Relaxed structures: amorphous Si54B35La11 oxide

A learned potential made each cell by melting and quenching, and DFT then relaxed it at 0 K.

A cell of the glass, with its volume free (B12La4O62Si19), relaxed in r2SCAN+rVV10:
97
Lattice="10.8767 0 0 0 10.8767 0 0 0 10.8767" pbc="T T T"
O 9.682 8.545 0.021
O 2.789 3.849 0.053
Si 3.449 7.776 0.118
O 7.519 10.151 0.069
O 0.134 6.193 0.187
O 5.736 3.244 0.266
O 3.141 6.176 0.275
O 8.234 2.769 0.746
Si 9.81 2.663 0.982
Si 10.214 7.366 0.954
B 6.792 9.817 1.187
Si 6.798 3.082 1.431
O 5.652 10.489 1.534
O 10.145 1.166 1.578
O 3.465 8.393 1.589
O 8.949 6.759 1.802
B 5.397 0.892 1.912
O 4.073 1.325 1.91
La 1.657 4.656 1.939
O 10.303 3.789 2.023
O 0.379 8.037 1.973
O 7.141 8.75 1.957
O 6.409 1.717 2.3
O 6.936 4.304 2.486
B 10.523 0.786 2.818
Si 8.08 7.769 2.803
B 3.685 8.864 2.811
O 1.801 2.129 3.145
O 0.115 10.424 3.074
Si 3.471 2.104 3.23
O 3.839 3.655 3.232
Si 10.82 8.866 3.314
O 2.981 9.9 3.333
O 2.581 6.215 3.48
La 5.12 5.589 3.605
O 9.225 8.616 3.602
O 7.282 6.774 3.744
O 4.604 8.195 3.653
O 0.105 5.636 3.835
O 10.511 1.67 3.916
La 8.792 4.813 3.897
B 0.883 2.123 4.21
Si 1.281 6.582 4.392
O 0.877 8.174 4.422
O 3.834 1.164 4.515
Si 3.173 10.575 4.822
B 4.381 8.327 5.027
O 6.384 4.7 5.302
O 1.211 2.666 5.407
O 4.193 9.538 5.597
O 1.805 10.701 5.586
O 4.267 7.121 5.673
O 9.043 6.212 5.97
O 1.642 6.35 5.959
B 8.754 7.371 6.285
O 7.344 2.633 6.488
O 10.655 9.811 6.51
O 4.767 2.882 6.601
Si 6.184 3.749 6.558
O 3.629 4.897 6.609
Si 3.098 6.421 6.621
O 8.413 8.565 6.629
O 8.487 0.405 6.789
B 1.071 10.419 6.836
B 3.619 3.555 6.865
Si 1.163 2.318 7.007
Si 9.24 9.919 7.191
O 0.871 0.839 7.485
O 2.631 2.866 7.52
Si 7.746 1.565 7.639
O 0.043 3.235 7.682
O 1.778 9.539 7.726
O 3.001 7.262 7.97
O 6.154 4.416 8.054
O 5.636 6.677 8.318
O 5.938 9.437 8.333
O 6.448 0.951 8.398
B 5.313 5.371 8.61
O 0.398 7.342 8.646
Si 1.808 8.222 8.576
O 8.646 2.443 8.675
B 5.593 10.734 8.745
O 9.099 9.864 8.803
Si 9.959 3.351 8.969
O 9.911 4.996 9.074
Si 5.937 8.028 9.15
O 4.22 4.923 9.296
O 1.788 5.234 9.296
Si 0.343 5.909 9.434
O 4.516 0.142 9.459
O 7.481 7.876 9.667
La 4.242 2.379 9.798
O 2.287 8.468 10.112
Si 8.444 9.119 10.061
B 2.972 5.06 10.161
O 10.546 2.819 10.4
O 4.942 8.043 10.42

A cell of the glass, with its volume free (B12La4O62Si19), relaxed in r2SCAN+rVV10:
97
Lattice="11.2201 0 0 0 11.2201 0 0 0 11.2201" pbc="T T T"
Si 1.728 8.448 0.015
B 1.89 11.136 0.228
O 2.746 0.911 0.347
B 10.501 0.228 0.514
O 5.163 3.097 0.491
La 7.315 1.724 0.694
La 4.996 9.638 0.676
O 0.589 11.146 0.687
O 9.231 2.854 0.926
O 9.576 0.071 1.513
O 2.295 8.19 1.512
Si 1.032 4.794 1.57
O 2.224 3.693 1.706
B 10.075 3.073 1.919
Si 5.32 3.585 2.05
O 10.831 4.23 1.967
O 5.458 7.907 1.971
O 6.305 11.072 1.953
O 5.266 5.209 2.099
O 6.696 2.919 2.49
O 1.266 6.062 2.541
B 2.741 3.127 2.855
Si 5.185 6.632 2.867
Si 2.219 7.308 2.903
Si 9.701 0.653 3.042
O 10.314 2.146 2.956
O 4.072 3 2.975
O 3.637 6.76 3.423
Si 6.668 11.218 3.527
O 8.184 0.691 3.596
O 1.869 2.748 3.86
O 10.647 10.84 3.858
O 1.603 8.279 4.012
O 6.175 6.531 4.182
O 6.983 9.721 4.187
O 5.576 0.741 4.406
O 7.733 4.546 5.229
O 2.737 10.483 5.219
O 9.035 9.257 5.314
B 7.79 9.834 5.265
Si 10.358 10.213 5.329
Si 1.775 2.963 5.448
O 5.147 4.468 5.423
Si 6.422 5.491 5.361
Si 1.893 9.152 5.353
O 1.016 4.352 5.812
O 0.396 9.442 5.937
O 3.337 3.113 5.963
O 9.933 0.29 6.214
La 4.321 0.569 6.192
O 10.014 3.663 6.201
B 4.097 4.233 6.216
O 1.186 1.725 6.285
O 7.938 2.104 6.348
B 10.987 4.612 6.293
O 4.912 9.095 6.332
O 7.422 10.749 6.286
Si 8.41 3.646 6.393
O 2.64 8.124 6.437
Si 8.475 0.661 6.803
O 6.53 6.206 6.828
O 10.69 5.819 6.88
B 3.88 8.302 6.908
O 3.742 5.007 7.301
B 1.328 1.428 7.657
O 7.938 4.237 7.848
Si 5.623 9.03 7.861
B 0.014 6.358 8.001
O 7.162 8.619 8.025
O 2.539 1.31 8.205
Si 6.929 5.446 8.218
O 4.386 7.934 8.169
O 8.738 0.626 8.409
O 0.154 1.336 8.4
O 5.317 1.637 8.394
O 5.299 10.528 8.351
O 10.722 7.511 8.492
B 4.229 5.044 8.567
O 1.025 5.686 8.641
O 5.538 4.875 8.88
O 10.738 10.053 8.905
Si 10.246 0.376 9.004
B 5.522 0.49 9.08
O 7.601 6.417 9.307
Si 7.481 8.026 9.543
O 3.321 4.972 9.632
Si 10.437 8.626 9.604
Si 1.953 5.828 9.946
La 3.747 2.346 10.141
O 8.904 8.562 10.088
O 2.406 7.351 10.254
O 5.629 0.449 10.433
O 6.24 8.542 10.383
O 9.971 0.681 10.566
O 0.138 8.429 10.943
O 2.377 9.911 10.911
O 1.179 5.218 11.215

A cell of the glass, with its volume free (B12La4O62Si19), relaxed in r2SCAN+rVV10:
97
Lattice="11.2825 0 0 0 11.2825 0 0 0 11.2825" pbc="T T T"
La 9.83 8.399 0.142
O 10.761 10.427 0.207
O 5.756 8.797 0.329
O 9.057 3.146 0.404
La 8.76 0.649 0.72
O 3.952 1.279 0.817
B 1.983 5.164 0.803
O 7.217 4.586 0.936
Si 2.626 0.424 1.014
O 6.63 1.197 1.002
B 8.527 4.154 1.035
O 5.19 5.586 1.082
O 2.662 6.32 1.145
La 0.063 3.132 1.263
O 2.208 3.971 1.324
B 5.927 4.441 1.378
Si 5.3 1.725 1.647
O 5.321 3.347 1.821
O 9.41 4.978 1.832
Si 5.591 8.818 1.934
O 1.476 1.206 2.04
Si 4.011 6.264 2.026
O 8.929 10.011 2.109
O 2.663 10.491 2.164
O 4.439 7.774 2.365
O 5.24 10.325 2.351
O 9.345 7.538 2.576
O 9.765 1.805 2.814
O 6.917 8.416 2.76
Si 9.07 6.007 3.048
Si 8.437 8.877 3.075
Si 1.693 0.034 3.191
O 5.037 1.206 3.191
O 3.974 5.404 3.385
O 7.506 5.845 3.416
B 5.083 11.144 3.418
O 0.03 3.129 3.923
B 10.126 2.312 3.989
O 0.552 10.511 4.075
O 10.001 5.717 4.353
O 1.789 4.6 4.487
O 2.267 0.559 4.657
O 6.506 3.856 4.68
O 8.584 9.01 4.688
O 5.015 10.66 4.693
Si 3.326 4.972 4.801
B 0.881 3.662 4.873
Si 6.946 5.409 4.87
O 9.435 2.263 5.191
B 1.254 11.025 5.203
O 5.793 6.382 5.395
O 4.077 3.712 5.511
B 7.78 9.566 5.648
O 7.414 10.901 5.589
B 9.535 5.657 5.654
O 3.466 6.261 5.811
Si 5.851 0.032 5.924
Si 5.578 3.209 5.861
O 8.195 5.57 5.892
O 5.663 1.615 6.043
B 4.675 6.861 6.043
O 0.81 3.218 6.138
B 9.365 1.84 6.488
O 1.021 10.789 6.496
O 10.395 5.645 6.705
O 7.288 8.764 6.653
O 4.779 7.914 6.898
O 10.255 0.959 7.02
O 6.244 3.895 7.192
O 8.355 2.289 7.316
O 5.409 10.494 7.255
Si 5.882 8.952 7.485
Si 0.363 0.443 7.652
Si 1.161 3.247 7.716
O 1.332 1.681 8.067
Si 7.527 3.403 8.134
O 2.485 4.06 8.113
Si 10.117 5.094 8.226
O 11.094 3.817 8.434
O 8.547 4.708 8.385
B 2.879 5.253 8.73
O 1.881 6.195 8.945
O 6.082 8.614 9.04
O 0.161 10.871 8.994
O 4.144 5.457 9.109
O 10.514 6.189 9.35
O 6.861 3.283 9.566
La 6.218 5.487 9.889
Si 0.731 6.471 10.03
Si 0.359 0.089 10.542
Si 6.914 8.74 10.456
O 7.674 7.299 10.605
O 8.021 9.892 10.588
O 0.596 7.899 10.678
O 1.964 0.021 10.907
O 11.072 1.563 10.858
O 0.88 5.297 11.202

A cell of the glass, with its volume free (B13La3O62Si19), relaxed in r2SCAN+rVV10:
97
Lattice="11.1441 0 0 0 11.1441 0 0 0 11.1441" pbc="T T T"
B 2.474 2.515 0.167
O 2.622 3.829 0.181
O 9.016 4.611 0.249
O 10.267 6.6 0.284
O 2.745 10.447 0.323
O 1.368 1.817 0.604
O 9.786 2.098 0.632
Si 8.509 3.097 0.586
B 10.137 5.289 0.744
O 0.73 9.292 0.727
B 3.517 4.828 0.791
O 4.906 4.269 0.871
O 7.96 7.712 0.85
B 1.963 9.707 1.162
O 5.467 7.047 1.326
O 11.001 4.768 1.594
Si 6.764 7.831 1.896
O 7.868 3.081 2.094
O 3.129 5.186 2.118
O 6.415 9.372 2.146
O 7.445 0.719 2.389
O 2.448 9.406 2.381
B 7.098 2.04 2.543
Si 6.574 10.668 3.112
O 5.943 2.405 3.16
La 1.211 5.447 3.247
O 7.1 6.946 3.248
La 5.161 4.765 3.26
O 5.141 0.141 3.472
O 3.76 2.139 3.811
O 1.139 7.628 3.906
Si 1.941 9.002 3.872
B 5.091 1.482 3.994
O 8.812 5.59 4.12
B 8.173 6.803 4.13
O 1.562 2.891 4.273
O 7.468 10.145 4.354
O 1.114 10.3 4.44
O 10.343 3.879 4.544
B 2.829 2.451 4.708
O 3.304 5.304 4.756
O 3.302 8.914 4.782
O 8.594 7.802 4.92
B 9.329 4.701 5.017
O 10.772 1.251 5.096
Si 0.199 2.738 5.174
O 5.594 1.495 5.353
O 5.958 4.161 5.374
Si 8.416 9.364 5.37
O 9.874 9.988 5.465
Si 0.058 10.873 5.5
B 2.927 5.925 5.871
O 3.013 2.358 6.07
Si 5.981 2.801 6.19
O 8.918 4.666 6.309
Si 3.67 8.531 6.295
O 1.684 5.558 6.459
O 3.633 6.927 6.491
O 5.153 9.071 6.648
O 0.51 3.158 6.689
O 7.77 9.399 6.845
O 7.4 2.591 7.006
O 0.682 10.915 6.996
B 3.53 2.965 7.166
O 2.65 9.199 7.351
O 4.868 2.887 7.485
Si 8.281 3.829 7.539
Si 1.321 4.351 7.457
Si 6.47 8.745 7.506
O 6.644 7.128 7.575
O 2.741 3.716 8.01
Si 1.622 10.184 8.086
O 7.246 4.749 8.409
O 9.41 3.353 8.564
O 0.253 4.731 8.604
O 2.451 0.17 8.927
Si 7.089 6.295 8.874
B 10.68 3.596 8.971
O 6.356 9.258 9.037
O 0.769 9.32 9.156
O 8.415 6.908 9.518
O 0.185 2.662 9.697
B 5.258 9.48 9.816
O 4.825 10.77 9.935
La 5.404 3.437 10.03
O 5.895 6.152 9.977
Si 3.338 0.167 10.285
O 4.596 8.44 10.42
O 10.89 0.169 10.472
O 9.675 8.98 10.489
Si 11.097 9.722 10.502
O 3.529 1.739 10.728
O 7.34 2.695 10.706
Si 9.092 7.53 10.854
Si 11.094 1.683 10.961
O 3.516 6.013 11.012
Si 4.814 6.922 10.968

A cell of the glass, with its volume free (B12La4O62Si19), relaxed in r2SCAN+rVV10:
97
Lattice="11.1526 0 0 0 11.1526 0 0 0 11.1526" pbc="T T T"
B 9.577 5.678 0.202
O 8.892 0.342 0.416
O 8.208 8.973 0.369
O 0.863 10.77 0.405
O 4.049 5.891 0.53
O 10.909 3.103 0.811
O 4.766 8.676 0.894
La 3.961 1.773 1.077
B 0.574 9.699 1.233
Si 8.882 10.12 1.291
O 1.935 2.485 1.489
O 5.041 3.648 1.456
O 9.227 5.676 1.502
O 6.582 5.887 1.46
Si 5.098 5.241 1.591
O 10.376 9.598 1.624
O 1.401 8.788 1.72
B 0.632 2.693 1.799
Si 7.872 5.972 2.441
O 3.823 11.072 2.604
O 8.152 10.373 2.691
La 3.611 8.494 2.866
O 4.511 5.899 2.972
O 0.117 2.539 3.055
O 8.323 7.33 3.131
La 10.657 7.371 3.052
O 7.842 4.663 3.418
B 3.839 0.55 3.785
O 4.008 1.947 3.756
B 3.559 5.505 3.906
O 2.643 6.42 4.248
O 0.81 0.315 4.282
O 5.348 8.443 4.269
Si 8.568 10.449 4.255
B 3.245 2.946 4.366
O 3.693 4.209 4.363
Si 0.655 1.931 4.452
O 9.997 9.677 4.503
O 8.785 0.849 4.609
B 7.71 4.4 4.74
O 1.256 8.82 4.742
O 10.792 6.223 4.818
O 2.045 2.6 4.906
Si 0.359 10.1 5.034
O 3.739 11.025 4.977
O 7.441 9.857 5.194
O 8.307 3.319 5.314
O 6.915 5.163 5.528
Si 6.233 8.822 5.516
O 10.737 2.289 5.595
Si 9.15 2.015 5.65
La 1.178 6.743 6.179
O 6.905 7.627 6.37
Si 4.469 10.965 6.413
O 5.432 1.106 6.639
O 5.296 9.618 6.611
O 0.274 10.512 6.636
Si 6.519 6.119 6.745
O 4.938 5.942 6.986
O 8.82 1.545 7.176
O 4.323 3.365 7.248
O 2.396 5.205 7.226
Si 3.879 4.883 7.637
O 3.342 10.996 7.603
Si 5.33 2.251 7.785
O 10.895 8.533 7.797
B 0.085 9.899 7.819
O 6.753 2.888 8.139
O 7.352 5.787 8.103
O 9.95 6.436 8.182
O 9.166 3.887 8.341
Si 8.308 2.511 8.358
B 9.873 7.799 8.368
Si 8.769 5.403 8.726
O 8.857 8.365 9.044
O 0.28 10.501 9.022
Si 3.735 0.231 9.118
O 4.748 1.517 9.151
O 4.079 4.989 9.26
O 7.799 10.705 9.588
O 3.865 7.644 9.722
O 8.46 1.819 9.809
O 6.307 8.492 9.781
O 2.441 0.757 9.926
O 0.115 1.772 10.03
O 0.631 4.085 9.985
Si 7.761 9.108 9.966
O 4.397 10.232 9.986
Si 0.872 0.362 10.139
O 1.865 6.115 10.232
Si 3.483 6.146 10.211
B 8.386 0.566 10.313
O 8.687 5.498 10.344
B 0.756 5.381 10.438
Si 4.835 8.725 10.473
B 0.162 2.99 10.657
O 10.898 6.011 11.118

A cell of the glass, with its volume free (B12La4O62Si19), relaxed in r2SCAN+rVV10:
97
Lattice="11.285 0 0 0 11.285 0 0 0 11.285" pbc="T T T"
O 4.418 7.517 0.013
Si 2.536 9.85 0.013
Si 6.875 5.841 0.144
O 7.879 9.84 0.064
Si 8.297 8.324 0.333
O 1.088 10.532 0.535
O 1.551 2.746 0.702
O 8.235 5.242 0.758
B 10.7 7.964 0.995
O 7.065 0.8 1.093
B 8.972 4.191 1.177
Si 0.352 5.29 1.172
O 3.535 9.885 1.222
O 10.32 4.359 1.263
O 0.152 6.874 1.273
O 5.861 6.032 1.412
O 8.437 2.994 1.531
Si 4.807 7.254 1.559
O 5.785 2.991 1.939
O 8.277 7.94 1.916
O 10.757 9.042 1.866
Si 7.157 2.125 2.015
Si 0.345 10.372 1.976
Si 1.913 3.273 2.241
O 10.795 0.418 2.392
B 4.56 2.545 2.415
O 3.503 3.435 2.354
O 1.285 4.761 2.393
O 3.498 6.931 2.446
O 5.559 8.454 2.434
O 4.381 1.303 2.879
B 8.323 7.447 3.168
O 1.446 10.203 3.186
O 1.184 2.263 3.272
La 4.018 10.493 3.331
O 7.418 1.671 3.537
B 6.311 8.701 3.581
Si 11.157 1.414 3.679
O 9.345 6.702 3.67
Si 3.042 6.925 3.999
O 7.326 7.857 4.041
O 9.901 2.295 4.136
O 1.417 7.022 4.059
O 6.089 9.803 4.31
O 3.627 5.636 4.735
Si 8.441 1.852 4.781
O 3.594 8.27 4.765
Si 1.006 10.298 4.8
O 0.298 0.447 4.929
B 9.48 6.246 4.987
O 11.249 9.072 5.049
Si 0.561 7.554 5.333
O 8.582 0.463 5.553
O 8.504 5.571 5.598
O 2.395 10.14 5.582
O 7.903 3.048 5.726
O 6.004 4.962 5.704
O 10.628 6.558 5.66
O 3.91 3.268 5.848
Si 4.398 4.775 5.858
La 7.776 9.809 6.14
Si 7.466 4.512 6.24
Si 3.022 8.638 6.405
O 1.62 7.743 6.543
O 4.184 7.56 7.011
O 3.954 5.283 7.418
O 9.47 8.946 7.614
O 3.123 9.53 7.807
O 6.603 10.601 7.798
O 7.536 4.596 7.853
B 3.895 6.585 7.913
O 2.028 0.789 8.02
La 3.501 2.764 8.001
O 4.561 0.401 8.315
B 10.331 9.518 8.334
Si 3.101 10.966 8.467
O 5.591 2.985 8.638
B 5.849 11.235 8.692
O 11.171 10.16 9.011
Si 6.817 3.848 9.123
O 3.546 6.785 9.224
O 10.18 2.456 9.44
O 1.853 3.093 9.695
La 0.517 1.014 9.876
B 8.967 2.098 9.86
O 7.878 2.916 9.92
O 6.205 0.149 10.005
O 2.843 10.881 10.088
O 6.324 4.977 10.204
B 3.425 7.554 10.342
O 8.818 0.774 10.355
O 2.347 8.387 10.584
B 1.556 3.638 10.873
O 7.282 7.327 10.871
Si 7.478 0.082 10.996
O 1.155 4.937 11.074
O 9.85 8.036 11.205
